Relaxed surfaces of Ba3Al2Si2 (Immm)

Miller indices refer to the conventional cell with roughly a = 4.2 Å, b = 5.1 Å, c = 19.6 Å. A slab's termination, or an adsorbate's site, needn't be the most stable one. Unless it was free, the lattice is the bulk crystal's, which may come from another functional.

A (010) slab (8 Al, 12 Ba and 8 Si atoms), relaxed in RPBE with the first 14 atoms held:
28
Lattice="4.35 0 0 0 20.2919 0 0 0 23.5633" pbc="T T F"
Al 2.175 1.322 10.488
Si 0 2.703 10.488
Ba 0 6.424 10.488
Ba 2.175 10.146 10.488
Ba 0 13.868 10.488
Si 0 17.589 10.488
Al 2.175 18.97 10.488
Ba 0 0 13.076
Ba 2.175 3.722 13.076
Si 2.175 7.443 13.076
Al 0 8.824 13.076
Al 0 11.468 13.076
Si 2.175 12.849 13.076
Ba 2.175 16.57 13.076
Al 0 8.745 7.811
Al 0 11.547 7.811
Ba 2.175 3.932 7.982
Ba 2.175 16.36 7.982
Ba 0 0 8.081
Si 2.175 7.49 8.2
Si 2.175 12.802 8.2
Si 0 2.656 15.363
Si 0 17.636 15.363
Ba 2.175 10.146 15.482
Ba 0 6.214 15.581
Ba 0 14.078 15.581
Al 2.175 1.401 15.753
Al 2.175 18.891 15.753

A (010) slab (8 Al, 12 Ba and 8 Si atoms), relaxed in RPBE with the first 14 atoms held:
28
Lattice="4.35 0 0 0 20.2919 0 0 0 23.5633" pbc="T T F"
Al 0 8.745 6.561
Al 0 11.547 6.561
Ba 2.175 3.932 6.732
Ba 2.175 16.36 6.732
Ba 0 0 6.831
Si 2.175 7.49 6.95
Si 2.175 12.802 6.95
Al 2.175 1.322 9.238
Si 0 2.703 9.238
Ba 0 6.424 9.238
Ba 2.175 10.146 9.238
Ba 0 13.868 9.238
Si 0 17.589 9.238
Al 2.175 18.97 9.238
Ba 2.175 3.749 11.784
Ba 2.175 16.543 11.784
Ba 0 0 11.858
Al 0 8.811 11.978
Al 0 11.481 11.978
Si 2.175 7.434 12.112
Si 2.175 12.858 12.112
Si 0 2.671 14.095
Si 0 17.621 14.095
Ba 0 6.156 14.441
Ba 2.175 10.146 14.375
Ba 0 14.136 14.441
Al 2.175 1.413 14.469
Al 2.175 18.879 14.469

A (010) slab with S added as an adsorbate (16 Al, 24 Ba, 1 S and 16 Si atoms), relaxed in RPBE with the first 28 atoms held:
57
Lattice="8.6999 0 0 0 20.2919 0 0 0 23.5633" pbc="T T F"
Al 0 8.745 6.561
Al 4.35 8.745 6.561
Al 0 11.547 6.561
Al 4.35 11.547 6.561
Ba 2.175 3.932 6.732
Ba 6.525 3.932 6.732
Ba 2.175 16.36 6.732
Ba 6.525 16.36 6.732
Ba 0 0 6.831
Ba 4.35 0 6.831
Si 2.175 7.49 6.95
Si 6.525 7.49 6.95
Si 2.175 12.802 6.95
Si 6.525 12.802 6.95
Al 2.175 1.322 9.238
Al 6.525 1.322 9.238
Si 0 2.703 9.238
Si 4.35 2.703 9.238
Ba 0 6.424 9.238
Ba 4.35 6.424 9.238
Ba 2.175 10.146 9.238
Ba 6.525 10.146 9.238
Ba 0 13.868 9.238
Ba 4.35 13.868 9.238
Si 0 17.589 9.238
Si 4.35 17.589 9.238
Al 2.175 18.97 9.238
Al 6.525 18.97 9.238
Ba 2.175 3.732 11.789
Ba 6.525 3.77 11.85
Ba 2.175 16.53 11.773
Ba 6.525 16.532 11.767
Si 2.175 7.446 11.892
Ba 4.352 20.277 11.861
Ba 8.697 20.277 11.861
Al 0.008 8.82 11.976
Al 4.342 8.82 11.976
Al 0.022 11.498 11.988
Al 4.328 11.498 11.988
Si 2.175 12.895 12.109
Si 6.525 12.865 12.117
Si 6.525 7.47 12.16
Si 0.01 2.626 14.089
Si 4.34 2.626 14.089
Si 4.353 17.598 14.082
Si 8.697 17.598 14.082
Ba 6.525 10.202 14.302
Ba 4.357 14.17 14.436
Ba 8.693 14.17 14.436
Al 2.175 1.363 14.455
Al 6.525 1.379 14.456
Ba 2.175 10.008 14.454
Al 2.175 18.849 14.451
Al 6.525 18.853 14.455
Ba 0.132 6.167 14.579
Ba 4.218 6.167 14.579
S 2.175 7.557 16.175

A (010) slab with S added as an adsorbate (16 Al, 24 Ba, 1 S and 16 Si atoms), relaxed in RPBE with the first 28 atoms held:
57
Lattice="8.6999 0 0 0 20.2919 0 0 0 23.5633" pbc="T T F"
Al 0 8.745 6.561
Al 4.35 8.745 6.561
Al 0 11.547 6.561
Al 4.35 11.547 6.561
Ba 2.175 3.932 6.732
Ba 6.525 3.932 6.732
Ba 2.175 16.36 6.732
Ba 6.525 16.36 6.732
Ba 0 0 6.831
Ba 4.35 0 6.831
Si 2.175 7.49 6.95
Si 6.525 7.49 6.95
Si 2.175 12.802 6.95
Si 6.525 12.802 6.95
Al 2.175 1.322 9.238
Al 6.525 1.322 9.238
Si 0 2.703 9.238
Si 4.35 2.703 9.238
Ba 0 6.424 9.238
Ba 4.35 6.424 9.238
Ba 2.175 10.146 9.238
Ba 6.525 10.146 9.238
Ba 0 13.868 9.238
Ba 4.35 13.868 9.238
Si 0 17.589 9.238
Si 4.35 17.589 9.238
Al 2.175 18.97 9.238
Al 6.525 18.97 9.238
Ba 2.175 3.75 11.766
Ba 6.525 3.75 11.766
Ba 2.156 16.553 11.794
Ba 6.544 16.553 11.794
Ba 0 0.013 11.86
Ba 4.35 0.002 11.863
Al 0 11.472 11.889
Al 0 8.802 11.996
Al 4.351 8.797 11.994
Al 4.351 11.453 12.064
Si 2.182 12.851 12.052
Si 6.519 12.851 12.052
Si 2.178 7.425 12.152
Si 6.523 7.425 12.153
Si 0 2.679 14.084
Si 4.35 2.687 14.079
Si 4.35 17.626 14.083
Si 0 17.659 14.091
Al 2.181 1.426 14.45
Al 6.519 1.427 14.45
Ba 0 6.091 14.434
Ba 4.35 6.098 14.424
Ba 4.351 14.135 14.365
Ba 2.069 10.2 14.471
Ba 6.632 10.2 14.472
Ba 0.002 14.048 14.49
Al 2.174 18.904 14.453
Al 6.527 18.904 14.453
S 0.001 11.621 16.112
